Relaxed surfaces of Ta6SnSb (Pm-3)

Miller indices refer to the conventional cell with roughly a = 5.3 Å. A slab's termination, or an adsorbate's site, needn't be the most stable one. Unless it was free, the lattice is the bulk crystal's, which may come from another functional.

A (110) slab (4 Sb, 4 Sn and 24 Ta atoms), relaxed in r2SCAN:
32
Lattice="7.4696 0 0 0 10.5636 0 0 0 22.3696" pbc="T T F"
Sn 0.123 0.05 7.516
Sb 3.604 7.877 7.551
Ta 0.698 2.778 8.404
Ta 3.042 5.132 8.415
Ta 2.986 0.078 8.471
Ta 0.735 7.876 8.492
Ta 5.612 9.245 9.345
Ta 5.696 1.309 9.4
Ta 5.519 6.619 9.426
Ta 5.605 3.964 9.48
Ta 2.804 2.609 10.029
Ta 0.926 5.335 10.032
Ta 2.689 8.004 10.287
Ta 1.044 10.453 10.28
Sb 0.111 2.605 11.139
Sn 3.838 0.026 11.206
Sn 3.631 5.308 11.163
Sb 7.359 7.887 11.231
Ta 4.78 2.722 12.083
Ta 6.426 5.171 12.09
Ta 6.543 0.053 12.338
Ta 4.666 7.891 12.34
Ta 1.95 1.337 12.944
Ta 1.865 9.246 12.89
Ta 1.858 3.964 13.025
Ta 1.774 6.591 12.969
Ta 6.735 2.594 13.878
Ta 4.483 5.36 13.899
Ta 6.772 8.06 13.966
Ta 4.427 10.414 13.955
Sb 3.866 2.595 14.819
Sn 7.346 5.332 14.854

A (110) slab with OH added as an adsorbate (1 H, 1 O, 4 Sb, 4 Sn and 24 Ta atoms), relaxed in r2SCAN with the first 18 atoms held:
34
Lattice="7.4696 0 0 0 10.5636 0 0 0 22.3696" pbc="T T F"
Sn 0.123 0.05 6.266
Sb 3.604 7.877 6.301
Ta 2.986 0.078 7.221
Ta 0.698 2.778 7.154
Ta 3.042 5.132 7.165
Ta 0.735 7.876 7.242
Ta 5.612 9.245 8.095
Ta 5.696 1.309 8.15
Ta 5.605 3.964 8.23
Ta 5.519 6.619 8.176
Ta 2.804 2.609 8.779
Ta 0.926 5.335 8.782
Ta 2.689 8.004 9.037
Ta 1.044 10.453 9.03
Sb 0.111 2.605 9.889
Sn 3.631 5.308 9.913
Sn 3.838 0.026 9.956
Sb 7.359 7.887 9.981
Ta 4.78 2.723 10.824
Ta 6.424 5.169 10.829
Ta 6.555 0.067 11.024
Ta 4.658 7.871 11.044
Ta 1.863 9.243 11.649
Ta 1.916 1.327 11.695
Ta 1.801 6.591 11.715
Ta 1.865 3.96 11.766
Ta 6.732 2.609 12.612
Ta 4.485 5.302 12.63
Ta 6.657 8.096 12.769
Ta 4.527 10.365 12.755
Sb 3.867 2.538 13.557
Sn 7.359 5.355 13.582
O 5.646 9.258 14.177
H 6.183 9.768 14.799
